Relaxed structures: P63/mmc C(0001) on F-43m BeS(110)

16 cells of C(0001) on 5 of BeS(110), with [11-20] along [001]; the film is strained by +1.1% and −1.0% in the plane and +0.2% along its normal. The learned potential PET-MAD placed the film on the substrate, for up to three pairs of terminations. DFT then relaxed up to 6 Å on each side of the interface, with the rest of the substrate held and the rest of the film rigid, and the same atoms of each slab alone.

The interface (Be55C128S55), relaxed in r2SCAN+rVV10:
238
Lattice="0 4.8647 0 -17.1994 0 0 0 0 44.8" pbc="T T F"
S -15.482 3.59 6.793
S -12.042 3.59 6.793
S -8.602 3.59 6.793
S -5.162 3.59 6.793
S -1.722 3.59 6.793
Be -13.762 4.526 7.284
Be -10.322 4.526 7.284
Be -6.882 4.526 7.284
Be -3.442 4.526 7.284
Be -0.002 4.526 7.284
Be -15.477 2.434 8.543
Be -12.037 2.434 8.543
Be -8.598 2.434 8.543
Be -5.158 2.434 8.543
Be -1.718 2.434 8.543
S -13.758 1.22 8.601
S -10.318 1.22 8.601
S -6.878 1.22 8.601
S -3.438 1.22 8.601
S 0.002 1.22 8.601
S -15.479 3.641 10.299
S -12.039 3.641 10.299
S -8.599 3.641 10.299
S -5.159 3.641 10.299
S -1.72 3.641 10.299
Be -13.759 4.861 10.33
Be -10.319 4.861 10.33
Be -6.879 4.861 10.33
Be -3.439 4.861 10.33
Be 0.001 4.861 10.33
S -13.759 1.216 12.023
S -10.32 1.216 12.023
S -6.88 1.216 12.023
S -3.44 1.216 12.023
S 0 1.216 12.023
Be -15.479 2.432 12.023
Be -12.04 2.432 12.023
Be -8.6 2.432 12.023
Be -5.16 2.432 12.023
Be -1.72 2.432 12.023
Be -13.759 0 13.743
Be -10.32 0 13.743
Be -6.88 0 13.743
Be -3.44 0 13.743
Be 0 0 13.743
S -15.479 3.648 13.743
S -12.04 3.648 13.743
S -8.6 3.648 13.743
S -5.16 3.648 13.743
S -1.72 3.648 13.743
S -13.759 1.216 15.463
S -10.32 1.216 15.463
S -6.88 1.216 15.463
S -3.44 1.216 15.463
S 0 1.216 15.463
Be -15.479 2.432 15.463
Be -12.04 2.432 15.463
Be -8.6 2.432 15.463
Be -5.16 2.432 15.463
Be -1.72 2.432 15.463
Be -13.759 0 17.183
Be -10.32 0 17.183
Be -6.88 0 17.183
Be -3.44 0 17.183
Be 0 0 17.183
S -15.479 3.648 17.183
S -12.04 3.648 17.183
S -8.6 3.648 17.183
S -5.16 3.648 17.183
S -1.72 3.648 17.183
S -13.759 1.216 18.902
S -10.32 1.216 18.902
S -6.88 1.216 18.902
S -3.44 1.216 18.902
S 0 1.216 18.902
Be -15.479 2.432 18.902
Be -12.04 2.432 18.902
Be -8.6 2.432 18.902
Be -5.16 2.432 18.902
Be -1.72 2.432 18.902
S -15.48 3.634 20.632
S -12.042 3.635 20.629
S -8.598 3.638 20.631
S -5.153 3.634 20.632
S -1.717 3.635 20.632
Be -13.76 4.857 20.606
Be -10.321 4.854 20.603
Be -6.875 4.855 20.605
Be -3.435 4.858 20.607
Be 0.001 4.859 20.608
S -17.197 1.219 22.343
S -13.76 1.214 22.343
S -10.32 1.218 22.334
S -6.878 1.217 22.339
S -3.441 1.219 22.342
Be -15.478 2.435 22.403
Be -12.041 2.433 22.397
Be -8.599 2.434 22.399
Be -5.16 2.438 22.405
Be -1.718 2.434 22.403
Be -17.195 4.549 23.692
Be -13.763 4.546 23.693
Be -10.32 4.547 23.682
Be -6.875 4.55 23.689
Be -3.434 4.554 23.696
S -12.04 3.593 24.142
S -8.597 3.598 24.142
S -1.715 3.594 24.149
S -15.48 3.587 24.152
S -5.154 3.599 24.15
C -17.137 0.002 27.561
C -9.968 0.007 27.562
C -8.537 0.002 27.564
C -5.667 0.009 27.562
C -4.235 0.009 27.56
C -1.368 0.001 27.563
C -16.418 1.219 27.557
C -14.986 1.215 27.556
C -12.118 1.216 27.564
C -10.686 1.225 27.558
C -7.817 1.219 27.561
C -6.384 1.225 27.557
C -3.516 1.226 27.559
C -2.084 1.219 27.562
C -17.136 2.437 27.567
C -14.267 2.431 27.568
C -12.836 2.433 27.571
C -9.965 2.441 27.565
C -8.534 2.438 27.567
C -5.667 2.442 27.566
C -4.237 2.441 27.562
C -1.368 2.436 27.568
C -14.984 3.646 27.572
C -12.116 3.649 27.575
C -16.415 3.653 27.572
C -10.685 3.656 27.566
C -7.818 3.653 27.575
C -6.388 3.658 27.571
C -3.518 3.656 27.565
C -2.087 3.65 27.572
C -14.266 4.863 27.562
C -12.834 4.864 27.565
C -15.009 1.203 30.958
C -13.578 1.201 30.957
C -10.711 1.196 30.956
C -9.28 1.198 30.957
C -6.412 1.193 30.958
C -4.981 1.198 30.957
C -2.111 1.198 30.957
C -0.68 1.2 30.956
C -17.161 2.418 30.957
C -15.73 2.419 30.958
C -12.86 2.416 30.957
C -11.429 2.414 30.958
C -8.562 2.414 30.957
C -7.132 2.409 30.956
C -4.262 2.416 30.957
C -2.83 2.414 30.957
C -15.012 3.634 30.958
C -13.581 3.632 30.958
C -10.711 3.63 30.957
C -9.28 3.63 30.957
C -6.413 3.626 30.956
C -4.982 3.632 30.957
C -2.109 3.631 30.958
C -0.678 3.635 30.958
C -17.157 4.849 30.958
C -12.863 4.849 30.957
C -11.431 4.845 30.957
C -8.562 4.847 30.958
C -7.132 4.842 30.955
C -4.261 4.846 30.957
C -2.83 4.848 30.957
C -15.726 4.851 30.957
C -16.41 1.207 34.32
C -14.98 1.207 34.32
C -12.11 1.207 34.32
C -10.68 1.207 34.32
C -7.81 1.207 34.32
C -6.381 1.207 34.32
C -3.51 1.207 34.32
C -2.081 1.207 34.32
C -17.13 2.423 34.32
C -14.26 2.424 34.32
C -12.83 2.423 34.32
C -9.96 2.424 34.32
C -8.53 2.423 34.32
C -5.66 2.424 34.32
C -4.231 2.423 34.32
C -1.361 2.424 34.32
C -16.41 3.64 34.32
C -14.98 3.64 34.32
C -12.11 3.64 34.32
C -10.68 3.64 34.32
C -7.81 3.64 34.32
C -6.381 3.64 34.32
C -3.51 3.64 34.32
C -2.081 3.64 34.32
C -17.13 4.856 34.32
C -14.26 4.856 34.32
C -12.83 4.856 34.32
C -9.96 4.856 34.32
C -8.53 4.856 34.32
C -5.66 4.856 34.32
C -4.231 4.856 34.32
C -1.361 4.856 34.32
C -15.039 1.198 37.824
C -13.609 1.198 37.825
C -10.739 1.198 37.824
C -9.309 1.198 37.825
C -6.439 1.198 37.824
C -5.009 1.198 37.825
C -2.139 1.198 37.824
C -0.71 1.198 37.825
C -17.189 2.414 37.824
C -15.759 2.414 37.825
C -12.889 2.414 37.824
C -11.459 2.414 37.825
C -8.589 2.414 37.824
C -7.159 2.414 37.825
C -4.289 2.414 37.824
C -2.859 2.414 37.825
C -15.039 3.63 37.824
C -13.609 3.63 37.825
C -10.739 3.63 37.824
C -9.309 3.63 37.825
C -6.439 3.63 37.824
C -5.009 3.63 37.825
C -2.139 3.63 37.824
C -0.71 3.63 37.825
C -17.189 4.846 37.824
C -15.759 4.846 37.825
C -12.889 4.846 37.824
C -11.459 4.846 37.825
C -8.589 4.846 37.824
C -7.159 4.846 37.825
C -4.289 4.846 37.824
C -2.859 4.846 37.825

The strained slab of P63/mmc C(0001) alone (C128), relaxed in r2SCAN+rVV10:
128
Lattice="0 4.8647 0 -17.1994 0 0 0 0 24" pbc="T T F"
C -16.429 1.157 6.923
C -14.998 1.16 6.922
C -12.133 1.166 6.92
C -10.703 1.164 6.921
C -7.839 1.16 6.921
C -6.409 1.157 6.92
C -3.538 1.155 6.919
C -2.107 1.153 6.921
C -17.15 2.374 6.92
C -14.283 2.378 6.921
C -12.851 2.383 6.921
C -9.984 2.38 6.92
C -8.553 2.378 6.924
C -5.685 2.371 6.924
C -4.254 2.374 6.924
C -1.383 2.368 6.92
C -16.431 3.593 6.918
C -15 3.595 6.92
C -12.132 3.599 6.921
C -10.701 3.597 6.921
C -7.836 3.595 6.92
C -6.404 3.588 6.923
C -3.532 3.588 6.922
C -2.101 3.585 6.921
C -17.153 4.808 6.925
C -14.281 4.81 6.922
C -12.851 4.815 6.924
C -9.985 4.813 6.921
C -8.556 4.81 6.922
C -5.687 4.807 6.919
C -4.255 4.802 6.922
C -1.385 4.803 6.924
C -15.013 1.182 10.335
C -13.582 1.182 10.331
C -10.714 1.178 10.332
C -9.284 1.176 10.329
C -6.412 1.181 10.33
C -4.982 1.176 10.327
C -2.113 1.181 10.33
C -0.681 1.178 10.327
C -17.161 2.395 10.332
C -15.73 2.397 10.333
C -12.859 2.397 10.331
C -11.427 2.398 10.333
C -8.566 2.393 10.33
C -7.134 2.395 10.331
C -4.268 2.393 10.33
C -2.837 2.394 10.329
C -15.013 3.613 10.33
C -13.582 3.611 10.329
C -10.711 3.617 10.333
C -9.279 3.614 10.328
C -6.416 3.612 10.332
C -4.985 3.61 10.33
C -2.115 3.608 10.333
C -0.685 3.609 10.331
C -17.164 4.824 10.328
C -15.732 4.83 10.332
C -12.865 4.829 10.328
C -11.435 4.829 10.332
C -8.56 4.83 10.328
C -7.13 4.83 10.332
C -4.261 4.824 10.328
C -2.829 4.827 10.333
C -16.383 1.183 13.737
C -14.953 1.183 13.737
C -12.083 1.183 13.737
C -10.653 1.183 13.737
C -7.783 1.183 13.737
C -6.353 1.183 13.737
C -3.483 1.183 13.737
C -2.054 1.183 13.737
C -17.103 2.399 13.737
C -14.233 2.399 13.737
C -12.803 2.399 13.737
C -9.933 2.399 13.737
C -8.503 2.399 13.737
C -5.633 2.399 13.737
C -4.203 2.399 13.737
C -1.333 2.399 13.737
C -16.383 3.615 13.737
C -14.953 3.615 13.737
C -12.083 3.615 13.737
C -10.653 3.615 13.737
C -7.783 3.615 13.737
C -6.353 3.615 13.737
C -3.483 3.615 13.737
C -2.054 3.615 13.737
C -17.103 4.831 13.737
C -14.233 4.831 13.737
C -12.803 4.831 13.737
C -9.933 4.831 13.737
C -8.503 4.831 13.737
C -5.633 4.831 13.737
C -4.203 4.831 13.737
C -1.333 4.831 13.737
C -15.012 1.173 17.241
C -13.582 1.173 17.242
C -10.712 1.173 17.241
C -9.282 1.173 17.242
C -6.412 1.173 17.241
C -4.982 1.173 17.242
C -2.112 1.173 17.241
C -0.682 1.173 17.242
C -17.162 2.389 17.241
C -15.732 2.389 17.242
C -12.862 2.389 17.241
C -11.432 2.389 17.242
C -8.562 2.389 17.241
C -7.132 2.389 17.242
C -4.262 2.389 17.241
C -2.832 2.389 17.242
C -15.012 3.605 17.241
C -13.582 3.605 17.242
C -10.712 3.605 17.241
C -9.282 3.605 17.242
C -6.412 3.605 17.241
C -4.982 3.605 17.242
C -2.112 3.605 17.241
C -0.682 3.605 17.242
C -17.162 4.822 17.241
C -15.732 4.822 17.242
C -12.862 4.822 17.241
C -11.432 4.822 17.242
C -8.562 4.822 17.241
C -7.132 4.822 17.242
C -4.262 4.822 17.241
C -2.832 4.822 17.242
